Relaxed point defects in HfO2 (P21/c)

Each is one defect in a periodic cell, named by the atoms that it adds and removes. Nearby atoms may have rearranged, and its site needn't be the most stable one. Unless it was free, the lattice is the bulk crystal's, which may come from another functional.

One interstitial As atom (AsHf24O48, charge -3), loosely relaxed in r2SCAN:
73
Lattice="5.9795 -5.1809 -5.2321 5.9795 5.1809 -5.2321 3.3849 0 10.4436" pbc="T T T"
O 8.502 0.949 -7.129
Hf 10.241 -0.163 -6.757
Hf 7.36 -2.842 -6.359
O 9.168 -1.935 -6.253
Hf 7.271 2.379 -6.279
O 11.206 1.343 -5.546
O 11.515 -1.32 -5.173
O 6.162 4.019 -5.185
O 6.238 -1.3 -5.104
O 8.102 -3.569 -4.563
As 9.145 0.173 -4.417
Hf 9.725 -2.353 -4.17
O 7.596 2.177 -4.242
Hf 9.72 2.762 -4.165
Hf 11.994 0.247 -3.797
Hf 6.796 0.17 -3.655
O 5.376 -3.854 -2.841
O 8.191 -1.7 -2.833
O 5.228 1.358 -2.682
O 10.593 1.481 -2.647
O 5.688 -1.308 -2.474
O 10.974 -1.329 -2.496
O 5.836 3.866 -2.537
O 7.685 -4.318 -1.853
O 12.798 0.901 -1.853
O 2.463 0.75 -1.814
O 7.595 0.829 -1.825
Hf 9.318 -0.249 -1.665
Hf 14.45 -0.204 -1.583
Hf 4.208 -0.234 -1.478
Hf 6.707 -2.685 -1.194
Hf 6.433 2.378 -1.115
O 8.219 3.408 -0.864
O 3.044 -1.786 -0.809
O 8.152 -1.457 -0.492
O 4.893 1.235 -0.101
O 10.01 1.229 -0.126
O 10.558 -1.295 0.126
O 5.347 -1.248 0.137
O 7.341 -3.485 0.774
O 7.221 1.673 0.778
O 12.332 1.701 0.764
Hf 8.952 -2.333 1.141
Hf 8.905 2.775 1.057
Hf 0.924 0.205 1.48
Hf 6.004 0.203 1.53
Hf 11.142 0.223 1.487
O 2.697 -0.803 1.787
O 12.88 -0.834 1.756
O 7.744 4.297 1.759
O 7.698 -0.922 1.926
O 9.609 -3.859 2.476
O 9.534 1.309 2.484
O 4.481 1.358 2.493
O 10.078 -1.316 2.737
O 10.041 3.81 2.705
O 4.969 -1.272 2.765
O 6.775 0.886 3.427
Hf 3.393 -0.219 3.683
Hf 8.474 -0.226 3.712
Hf 5.604 -2.794 4.143
Hf 5.595 2.39 4.13
O 7.302 -1.7 4.449
O 7.319 3.45 4.395
O 9.123 -3.892 5.039
O 9.052 1.218 5.103
O 4.04 1.255 5.091
O 4.508 -1.27 5.348
O 6.342 1.729 6.054
Hf 8.058 -2.397 6.299
Hf 8.079 2.828 6.313
Hf 5.175 0.198 6.725
O 6.857 -0.894 7.014

One interstitial As atom (AsHf24O48, charge -1), loosely relaxed in r2SCAN:
73
Lattice="5.9795 -5.1809 -5.2321 5.9795 5.1809 -5.2321 3.3849 0 10.4436" pbc="T T T"
O 8.451 0.874 -7.087
Hf 10.144 -0.178 -6.689
Hf 7.361 -2.856 -6.316
Hf 7.26 2.317 -6.321
O 8.98 -1.636 -5.957
O 10.849 1.311 -5.322
O 6.233 -1.304 -5.15
O 11.351 -1.161 -5.086
O 6.062 3.775 -5.023
O 8.112 1.609 -4.537
O 8.041 -3.32 -4.323
Hf 9.846 -2.308 -4.156
Hf 9.717 2.838 -4.132
Hf 6.938 0.171 -3.782
Hf 12.02 0.247 -3.685
O 8.659 -0.851 -3.403
O 8.186 3.64 -2.872
O 5.461 1.33 -2.849
O 5.249 -3.836 -2.684
O 10.46 1.36 -2.731
O 5.849 -1.339 -2.554
O 10.929 -1.312 -2.507
O 5.621 3.849 -2.413
O 2.834 1.397 -2.296
O 7.628 -4.319 -1.861
O 7.69 0.885 -1.85
O 12.774 0.926 -1.805
Hf 4.357 -0.042 -1.679
Hf 9.358 -0.22 -1.523
Hf 14.441 -0.238 -1.453
Hf 6.659 2.477 -1.173
Hf 6.43 -2.788 -1.095
O 3.06 -1.804 -0.859
O 8.178 -1.73 -0.823
O 8.094 3.715 -0.475
O 5.087 1.424 -0.249
O 10 1.272 -0.138
O 5.43 -1.244 0.045
O 10.474 -1.276 0.105
As 2.623 0.018 0.092
O 7.311 1.692 0.737
O 7.237 -3.507 0.761
O 12.306 1.712 0.778
Hf 8.921 -2.39 1.068
Hf 8.928 2.85 1.169
Hf 6.035 0.251 1.401
Hf 11.119 0.213 1.488
Hf 0.747 0.047 1.679
O 7.711 -0.918 1.764
O 12.772 -0.908 1.817
O 7.7 4.264 1.96
O 4.448 1.34 2.418
O 9.607 -3.902 2.515
O 9.557 1.315 2.478
O 10.02 -1.372 2.71
O 4.866 -1.283 2.685
O 10.068 3.859 2.783
O 6.795 0.911 3.25
Hf 8.458 -0.247 3.649
Hf 3.329 -0.263 3.714
Hf 5.575 2.331 4.037
Hf 5.573 -2.794 4.131
O 7.261 -1.676 4.433
O 7.204 3.492 4.453
O 9.125 1.179 5.043
O 4.001 1.252 5.081
O 9.087 -3.939 5.157
O 4.521 -1.269 5.343
O 6.397 1.513 5.72
Hf 8.058 -2.385 6.298
Hf 7.889 2.734 6.336
Hf 5.178 0.255 6.709
O 6.858 -0.884 7.054

One interstitial As atom (AsHf24O48, charge +3), loosely relaxed in r2SCAN:
73
Lattice="5.9795 -5.1809 -5.2321 5.9795 5.1809 -5.2321 3.3849 0 10.4436" pbc="T T T"
O 8.422 0.832 -7.007
Hf 10.125 -0.192 -6.727
Hf 7.314 2.388 -6.31
O 8.99 -1.702 -5.985
O 10.88 1.272 -5.329
O 6.241 -1.259 -5.14
O 11.368 -1.175 -5.112
O 6.23 3.948 -5.079
O 8.06 -3.538 -4.395
O 8.057 1.73 -4.401
Hf 9.876 -2.163 -4.159
Hf 9.84 2.628 -4.182
Hf 6.88 0.212 -3.72
Hf 12.096 0.231 -3.691
Hf 6.557 -4.979 -3.583
O 8.613 -0.846 -3.42
O 5.187 -3.81 -2.683
O 5.341 1.316 -2.747
O 10.466 1.251 -2.739
O 5.83 -1.351 -2.542
O 10.925 -1.447 -2.492
O 5.747 3.848 -2.466
O 7.57 -4.323 -1.834
O 2.511 0.882 -1.772
O 7.64 0.864 -1.814
O 12.767 0.872 -1.796
Hf 4.27 -0.241 -1.623
Hf 9.351 -0.208 -1.512
Hf 14.487 -0.204 -1.524
Hf 6.473 -2.783 -1.084
Hf 6.5 2.37 -1.11
O 3.119 -1.841 -0.865
O 8.182 -1.714 -0.806
O 8.163 3.484 -0.789
O 4.924 1.399 -0.19
O 9.989 1.27 -0.129
O 5.41 -1.238 0.105
O 10.502 -1.239 0.115
As 3.257 0.305 0.72
O 7.226 -3.457 0.793
O 7.22 1.719 0.785
O 12.283 1.752 0.802
Hf 8.942 -2.374 1.064
Hf 8.941 2.796 1.104
Hf 6.158 0.186 1.491
Hf 11.132 0.236 1.517
O 2.462 -0.892 1.814
O 7.768 -0.886 1.817
O 12.867 -0.84 1.804
O 7.768 4.292 1.84
O 4.188 1.102 2.153
O 9.568 -3.841 2.484
O 9.535 1.339 2.499
O 4.815 -1.379 2.709
O 10.041 -1.326 2.712
O 10.081 3.861 2.742
O 6.641 0.871 3.384
Hf 8.48 -0.195 3.709
Hf 3.347 -0.236 3.795
Hf 5.58 -2.809 4.131
Hf 10.65 -2.764 4.069
Hf 5.672 2.446 4.241
O 7.281 -1.69 4.405
O 7.347 3.466 4.455
O 4.036 1.277 5.047
O 9.126 -3.895 5.139
O 9.111 1.262 5.11
O 4.498 -1.243 5.357
O 6.317 1.751 6.088
Hf 8.009 -2.347 6.272
Hf 8.05 2.783 6.34
Hf 5.142 0.207 6.76
O 6.877 -0.831 7.004

One interstitial As atom (AsHf24O48, charge +5), loosely relaxed in r2SCAN:
73
Lattice="5.9795 -5.1809 -5.2321 5.9795 5.1809 -5.2321 3.3849 0 10.4436" pbc="T T T"
O 8.391 0.826 -7.007
Hf 10.09 -0.25 -6.798
Hf 7.261 2.386 -6.349
O 9.034 -1.798 -6.004
O 11.445 -1.202 -5.195
O 10.625 1.17 -5.196
O 6.217 -1.211 -5.139
O 6.165 3.912 -5.14
O 7.957 1.765 -4.387
Hf 10.093 -2.362 -4.308
O 7.969 -3.278 -4.184
Hf 9.609 2.869 -4.053
Hf 6.765 0.324 -3.783
Hf 11.999 0.209 -3.616
O 8.59 -0.983 -3.428
As 7.807 -2.384 -2.671
O 5.281 1.263 -2.72
O 10.385 1.388 -2.677
O 5.18 -3.913 -2.643
O 6.17 -1.638 -2.616
O 10.908 -1.275 -2.541
O 5.755 3.814 -2.544
O 7.572 -4.003 -1.883
O 7.641 0.836 -1.863
O 12.725 0.906 -1.794
O 2.402 0.861 -1.664
Hf 14.43 -0.212 -1.534
Hf 4.053 -0.133 -1.471
Hf 9.436 -0.04 -1.488
Hf 6.53 2.369 -1.145
O 8.188 -1.781 -1.046
Hf 6.012 -2.901 -0.784
O 3.031 -1.756 -0.775
O 8.171 3.532 -0.849
O 4.904 1.271 -0.132
O 9.975 1.326 -0.094
O 5.281 -1.252 0.112
O 10.379 -1.224 0.087
O 7.124 -3.45 0.772
O 12.262 1.743 0.804
O 7.163 1.769 0.776
Hf 8.918 -2.415 1.096
Hf 8.889 2.842 1.092
Hf 0.706 0.082 1.522
Hf 6.043 0.224 1.528
Hf 11.075 0.233 1.52
O 7.711 -0.875 1.713
O 12.77 -0.892 1.797
O 2.517 -0.752 1.834
O 7.728 4.341 1.824
O 9.547 -3.825 2.49
O 4.379 1.423 2.486
O 9.502 1.354 2.483
O 4.868 -1.27 2.724
O 9.993 -1.331 2.696
O 10.044 3.864 2.712
O 6.697 0.87 3.393
Hf 3.404 -0.18 3.717
Hf 8.436 -0.174 3.664
Hf 5.573 -2.742 4.143
Hf 10.606 -2.7 4.106
Hf 5.553 2.401 4.14
O 7.297 -1.709 4.412
O 7.245 3.476 4.422
O 9.159 -3.909 5.147
O 3.955 1.279 5.115
O 9.057 1.282 5.088
O 4.507 -1.21 5.338
O 6.259 1.708 6.038
Hf 7.974 -2.42 6.254
Hf 7.951 2.781 6.283
Hf 5.12 0.201 6.763
O 6.983 -0.847 7.11

One interstitial As atom (AsHf24O48, charge -2, atomic moments summing to 0.8 μB), loosely relaxed in r2SCAN:
73
Lattice="5.9795 -5.1809 -5.2321 5.9795 5.1809 -5.2321 3.3849 0 10.4436" pbc="T T T"
O 8.522 0.966 -7.13
Hf 10.227 -0.174 -6.756
Hf 7.349 -2.843 -6.351
Hf 7.301 2.394 -6.296
O 9.156 -1.928 -6.22
O 11.111 1.357 -5.483
O 11.486 -1.303 -5.171
O 6.196 3.974 -5.16
O 6.21 -1.315 -5.099
O 8.114 -3.599 -4.57
As 9.034 0.104 -4.425
O 7.811 2.112 -4.282
Hf 9.766 -2.426 -4.163
Hf 11.996 0.237 -3.778
Hf 6.727 0.148 -3.642
O 8.244 -1.694 -2.904
O 5.372 -3.849 -2.808
O 5.227 1.378 -2.69
O 10.556 1.48 -2.686
O 5.692 -1.315 -2.466
O 10.964 -1.323 -2.516
O 5.841 3.861 -2.539
O 12.779 0.884 -1.852
O 7.674 -4.316 -1.839
O 2.47 0.778 -1.835
O 7.573 0.82 -1.828
Hf 9.296 -0.254 -1.671
Hf 14.455 -0.208 -1.578
Hf 4.204 -0.212 -1.49
Hf 6.647 -2.724 -1.164
Hf 6.443 2.389 -1.113
O 8.217 3.417 -0.864
O 3.064 -1.744 -0.813
O 8.139 -1.506 -0.536
O 4.905 1.24 -0.101
O 9.998 1.232 -0.136
O 10.543 -1.29 0.116
O 5.367 -1.224 0.139
O 7.308 -3.482 0.779
O 7.222 1.696 0.782
O 12.317 1.697 0.756
Hf 3.806 -2.328 1.088
Hf 8.947 -2.338 1.129
Hf 8.917 2.782 1.058
Hf 0.919 0.207 1.49
Hf 6.042 0.214 1.535
Hf 11.125 0.222 1.487
O 2.709 -0.781 1.792
O 12.868 -0.835 1.77
O 7.75 4.304 1.762
O 7.722 -0.904 1.913
O 9.594 -3.854 2.48
O 4.496 1.346 2.5
O 9.546 1.319 2.49
O 10.081 -1.314 2.741
O 10.052 3.823 2.706
O 4.97 -1.274 2.753
O 6.791 0.894 3.433
Hf 3.393 -0.211 3.697
Hf 8.481 -0.226 3.723
Hf 5.595 -2.805 4.13
Hf 5.595 2.398 4.131
O 7.297 -1.712 4.433
O 7.319 3.46 4.401
O 9.121 -3.919 5.06
O 9.108 1.231 5.124
O 4.034 1.262 5.093
O 4.51 -1.266 5.34
O 6.338 1.732 6.039
Hf 8.034 -2.407 6.299
Hf 8.052 2.839 6.312
Hf 5.17 0.206 6.72
O 6.865 -0.88 7.002

One interstitial As atom (AsHf24O48, atomic moments summing to 0.7 μB), loosely relaxed in r2SCAN:
73
Lattice="5.9795 -5.1809 -5.2321 5.9795 5.1809 -5.2321 3.3849 0 10.4436" pbc="T T T"
O 8.45 0.858 -7.069
Hf 10.153 -0.197 -6.713
Hf 7.288 -2.767 -6.331
Hf 7.268 2.325 -6.326
O 8.994 -1.663 -5.989
O 10.861 1.273 -5.331
O 6.231 -1.269 -5.146
O 11.36 -1.201 -5.1
O 6.079 3.818 -5.06
O 8.104 1.647 -4.509
O 8.053 -3.339 -4.363
Hf 9.833 -2.313 -4.147
Hf 9.802 2.769 -4.143
Hf 6.935 0.201 -3.763
Hf 12.028 0.225 -3.696
O 8.65 -0.841 -3.418
O 8.348 3.888 -3.093
O 5.403 1.332 -2.807
O 5.237 -3.828 -2.694
O 10.458 1.339 -2.734
O 5.872 -1.351 -2.555
O 10.925 -1.327 -2.507
O 5.687 3.846 -2.44
O 2.69 1.178 -2.073
O 7.616 -4.321 -1.848
O 7.671 0.903 -1.845
O 12.759 0.897 -1.808
Hf 4.39 -0.115 -1.657
Hf 9.351 -0.215 -1.527
Hf 14.441 -0.23 -1.489
Hf 6.453 -2.805 -1.1
Hf 6.557 2.426 -1.11
O 3.07 -1.816 -0.865
O 8.178 -1.725 -0.827
O 8.138 3.585 -0.623
O 5.047 1.376 -0.196
O 9.999 1.268 -0.135
O 5.425 -1.263 0.053
O 10.474 -1.266 0.104
As 2.631 0 0.08
O 7.216 -3.484 0.776
O 7.27 1.702 0.787
O 12.306 1.719 0.784
Hf 8.911 -2.381 1.068
Hf 8.928 2.829 1.128
Hf 6.025 0.23 1.452
Hf 11.124 0.218 1.492
Hf 0.727 0.102 1.647
O 7.719 -0.894 1.777
O 12.804 -0.897 1.806
O 7.735 4.293 1.883
O 4.423 1.323 2.439
O 9.574 -3.862 2.508
O 9.554 1.329 2.483
O 4.909 -1.31 2.686
O 10.025 -1.336 2.706
O 10.077 3.869 2.766
O 6.754 0.882 3.334
Hf 3.352 -0.246 3.708
Hf 8.447 -0.221 3.662
Hf 5.584 -2.799 4.132
Hf 5.562 2.349 4.083
O 7.287 -1.703 4.416
O 7.229 3.472 4.415
O 9.106 -3.927 5.138
O 9.116 1.211 5.068
O 3.99 1.251 5.096
O 4.525 -1.262 5.336
O 6.337 1.626 5.874
Hf 8.047 -2.374 6.295
Hf 7.951 2.764 6.303
Hf 5.15 0.233 6.727
O 6.882 -0.866 7.033

One interstitial As atom (AsHf24O48, charge +2, atomic moments summing to 0.8 μB), loosely relaxed in r2SCAN:
73
Lattice="5.9795 -5.1809 -5.2321 5.9795 5.1809 -5.2321 3.3849 0 10.4436" pbc="T T T"
O 8.435 0.83 -7.005
Hf 10.133 -0.223 -6.697
Hf 7.239 -2.708 -6.328
Hf 7.271 2.341 -6.324
O 9.007 -1.736 -5.995
O 10.861 1.255 -5.311
O 6.241 -1.25 -5.131
O 11.362 -1.225 -5.097
O 6.169 3.903 -5.069
O 8.088 1.73 -4.426
O 8.046 -3.437 -4.348
Hf 9.859 -2.315 -4.116
Hf 9.862 2.682 -4.136
Hf 6.947 0.218 -3.737
Hf 12.048 0.205 -3.682
Hf 6.591 -4.984 -3.549
O 8.653 -0.851 -3.43
O 5.369 1.332 -2.761
O 5.199 -3.803 -2.658
O 10.454 1.306 -2.715
O 5.892 -1.359 -2.542
O 10.939 -1.34 -2.491
O 5.741 3.85 -2.448
O 7.578 -4.345 -1.81
O 2.548 0.932 -1.793
O 7.641 0.863 -1.814
O 12.752 0.873 -1.789
Hf 4.463 -0.178 -1.644
Hf 9.356 -0.215 -1.509
Hf 14.448 -0.218 -1.513
Hf 6.48 -2.805 -1.059
Hf 6.528 2.4 -1.079
O 3.066 -1.789 -0.849
O 8.191 -1.737 -0.814
O 8.21 3.49 -0.806
O 5.001 1.33 -0.149
O 10.003 1.267 -0.123
O 5.396 -1.258 0.082
O 10.487 -1.254 0.117
As 2.681 0.037 0.119
O 7.199 -3.453 0.816
O 7.239 1.74 0.812
O 12.291 1.752 0.815
Hf 8.915 -2.365 1.087
Hf 8.943 2.815 1.092
Hf 6.046 0.233 1.505
Hf 11.132 0.225 1.509
O 2.542 -0.913 1.805
O 7.734 -0.862 1.795
O 12.856 -0.852 1.809
O 7.773 4.319 1.825
O 9.577 -3.833 2.522
O 4.422 1.323 2.466
O 9.554 1.347 2.49
O 4.892 -1.34 2.701
O 10.036 -1.313 2.711
O 10.079 3.865 2.757
O 6.736 0.868 3.407
Hf 3.388 -0.185 3.724
Hf 8.454 -0.192 3.684
Hf 5.587 -2.797 4.142
Hf 5.578 2.373 4.14
O 7.304 -1.711 4.414
O 7.29 3.446 4.422
O 9.126 1.247 5.103
O 3.999 1.256 5.118
O 9.112 -3.913 5.156
O 4.531 -1.236 5.346
O 6.301 1.714 6.036
Hf 8.018 -2.349 6.29
Hf 7.996 2.782 6.305
Hf 5.138 0.208 6.759
O 6.911 -0.823 7.042

One interstitial As atom (AsHf24O48, charge +4, atomic moments summing to 0.8 μB), loosely relaxed in r2SCAN:
73
Lattice="5.9795 -5.1809 -5.2321 5.9795 5.1809 -5.2321 3.3849 0 10.4436" pbc="T T T"
O 8.392 0.828 -7.001
Hf 10.096 -0.242 -6.784
Hf 7.258 2.389 -6.342
O 9.033 -1.805 -6.032
O 6.203 -1.21 -5.153
O 11.412 -1.211 -5.172
O 10.652 1.192 -5.214
O 6.165 3.922 -5.136
O 7.948 1.79 -4.388
O 7.927 -3.326 -4.288
Hf 10.03 -2.373 -4.284
Hf 9.625 2.86 -4.07
Hf 6.789 0.31 -3.775
Hf 11.974 0.207 -3.625
O 8.596 -0.818 -3.502
O 5.278 1.265 -2.713
O 10.38 1.383 -2.679
O 5.174 -3.902 -2.648
As 7.965 -2.401 -2.648
O 6.256 -1.665 -2.641
O 10.88 -1.298 -2.529
O 5.755 3.823 -2.533
O 7.564 -4.078 -1.857
O 7.628 0.867 -1.845
O 12.707 0.891 -1.791
O 2.4 0.854 -1.691
Hf 14.417 -0.214 -1.538
Hf 4.056 -0.126 -1.471
Hf 9.407 -0.041 -1.491
Hf 6.504 2.379 -1.132
O 8.097 -1.712 -0.92
Hf 6.073 -2.881 -0.816
O 3.023 -1.744 -0.784
O 8.162 3.526 -0.836
O 4.891 1.279 -0.128
O 9.971 1.324 -0.096
O 5.281 -1.244 0.099
O 10.391 -1.221 0.086
O 7.123 -3.461 0.792
O 7.165 1.756 0.781
O 12.26 1.75 0.813
Hf 8.91 -2.396 1.089
Hf 8.881 2.839 1.093
Hf 0.723 0.114 1.52
Hf 6.039 0.222 1.532
Hf 11.082 0.231 1.52
O 7.706 -0.885 1.753
O 12.782 -0.881 1.794
O 2.525 -0.767 1.827
O 7.707 4.329 1.824
O 9.543 -3.831 2.482
O 4.433 1.361 2.473
O 9.506 1.354 2.483
O 4.873 -1.293 2.723
O 10.002 -1.331 2.693
O 10.036 3.865 2.711
O 6.715 0.872 3.404
Hf 3.393 -0.191 3.709
Hf 8.442 -0.182 3.672
Hf 5.574 -2.749 4.147
Hf 10.606 -2.719 4.112
Hf 5.556 2.392 4.134
O 7.289 -1.709 4.418
O 7.248 3.469 4.425
O 9.111 -3.916 5.129
O 3.953 1.285 5.098
O 9.061 1.284 5.092
O 4.501 -1.211 5.341
O 6.262 1.711 6.043
Hf 7.996 -2.423 6.26
Hf 7.963 2.785 6.292
Hf 5.122 0.204 6.759
O 6.997 -0.849 7.11

One interstitial As atom (AsHf48O96, charge +1), loosely relaxed in r2SCAN:
145
Lattice="-4.2497 10.3618 -5.2184 -4.2497 -10.3618 -5.2184 -6.8444 0 10.4574" pbc="T T T"
Hf -7.831 0.156 -8.833
O -8.753 -1.338 -7.666
O -6.867 -4.302 -7.023
O -6.907 0.841 -7.035
Hf -10.315 -0.215 -6.69
Hf -8.04 -2.805 -6.282
Hf -8.04 2.377 -6.307
O -6.324 -1.712 -6.022
O -6.316 3.452 -6.034
O -4.494 1.253 -5.353
O -4.533 -9.096 -5.3
O -4.488 -3.918 -5.344
O -9.6 1.256 -5.328
O -4.516 6.395 -5.32
O -9.129 -1.256 -5.094
O -4.174 9.014 -5.054
O -7.292 -3.454 -4.406
O -7.273 1.726 -4.43
O -7.342 6.873 -4.424
Hf -5.606 -7.54 -4.125
Hf -10.689 -2.376 -4.115
Hf -5.566 -2.376 -4.138
Hf -5.566 2.816 -4.132
Hf -5.661 7.947 -4.107
Hf -8.474 -4.956 -3.683
Hf -3.347 -4.955 -3.692
Hf -8.415 0.216 -3.731
Hf -3.354 0.213 -3.691
Hf -8.487 5.379 -3.682
Hf -3.361 5.391 -3.695
O -6.759 -6.039 -3.408
O -6.721 -0.862 -3.424
O -11.822 -0.841 -3.387
O -6.755 4.306 -3.407
O -9.977 1.338 -2.755
O -5.015 -9.002 -2.69
O -4.929 -3.852 -2.731
O -10.047 -3.846 -2.702
O -4.915 1.338 -2.731
O -4.925 6.514 -2.714
O -4.433 -6.515 -2.501
O -9.465 -1.359 -2.514
O -4.436 -1.339 -2.498
O -9.555 3.848 -2.49
O -4.435 3.852 -2.492
O -7.722 -4.322 -1.795
O -2.621 -4.32 -1.805
O -7.701 0.871 -1.815
O -2.614 0.875 -1.8
O -12.768 0.964 -1.819
O -7.726 6.057 -1.797
Hf -10.9 -0.157 -1.588
Hf -6.007 -5.405 -1.521
Hf -5.995 -0.218 -1.519
Hf -5.994 4.983 -1.521
Hf -8.873 -2.821 -1.078
Hf -3.819 -2.821 -1.093
Hf -8.819 2.415 -1.096
Hf -3.793 2.377 -1.082
Hf -8.914 7.547 -1.07
O -12.293 -1.825 -0.864
O -7.188 -6.906 -0.797
O -7.169 -1.726 -0.803
O -2.135 -1.728 -0.808
O -7.139 3.489 -0.779
O -2.073 3.466 -0.802
O -7.207 8.637 -0.773
O -10.464 -3.935 -0.095
O -5.386 -3.939 -0.111
O -10.306 1.349 -0.149
O -5.352 1.259 -0.113
O -5.361 6.447 -0.1
O -10.481 6.455 -0.097
As -12.786 0.002 0.019
O -9.992 -6.444 0.141
O -4.869 -6.447 0.115
O -9.946 -1.266 0.097
O -4.878 -1.259 0.128
O -4.844 3.94 0.126
O -9.963 3.967 0.117
O -8.154 -8.65 0.817
O -13.266 -3.474 0.819
O -8.157 -3.466 0.817
O -8.096 1.729 0.823
O -3.061 1.727 0.818
O -8.163 6.91 0.83
O -13.277 1.822 0.898
Hf -6.439 -7.556 1.079
Hf -11.494 -2.466 1.097
Hf -6.437 -2.377 1.097
Hf -6.412 2.821 1.108
Hf -11.5 2.859 1.102
Hf -9.31 -4.978 1.539
Hf -9.306 0.234 1.508
Hf -4.235 0.219 1.533
Hf -9.323 5.409 1.54
O -7.612 -6.06 1.82
O -7.615 -0.874 1.815
O -2.529 -0.87 1.829
O -12.706 4.344 1.809
O -7.609 4.321 1.82
O -12.806 -0.962 1.854
O -10.895 -3.865 2.508
O -5.795 -3.852 2.507
O -10.918 1.318 2.465
O -5.794 1.34 2.513
O -10.911 6.522 2.518
O -10.429 -6.496 2.746
O -10.446 -1.344 2.712
O -5.315 -1.338 2.746
O -10.413 3.84 2.736
O -5.301 3.852 2.746
O -10.406 9.045 2.789
O -8.59 -4.307 3.429
O -8.602 0.864 3.414
O -3.509 0.863 3.439
O -8.618 6.018 3.445
Hf -12.013 -5.383 3.715
Hf -6.869 -5.391 3.71
Hf -11.989 -0.21 3.716
Hf -6.876 -0.213 3.707
Hf -12.001 4.953 3.714
Hf -6.882 4.955 3.707
Hf -9.761 -2.798 4.15
Hf -9.764 2.366 4.144
Hf -9.83 -7.895 4.156
Hf -4.664 2.376 4.153
Hf -9.823 7.503 4.152
O -8.058 -6.887 4.436
O -8.051 -1.709 4.436
O -8.045 3.444 4.43
O -6.226 1.25 5.131
O -10.859 -6.426 5.349
O -10.848 -1.249 5.341
O -5.737 -1.252 5.368
O -10.843 3.908 5.351
O -9.03 -3.444 6.043
O -9.024 1.709 6.036
Hf -7.311 -2.366 6.328
Hf -7.314 2.799 6.322
Hf -5.085 0.211 6.756
O -8.485 4.306 7.044
O -8.473 -0.865 7.059
O -6.628 1.345 7.759
Hf -7.768 -0.235 8.965
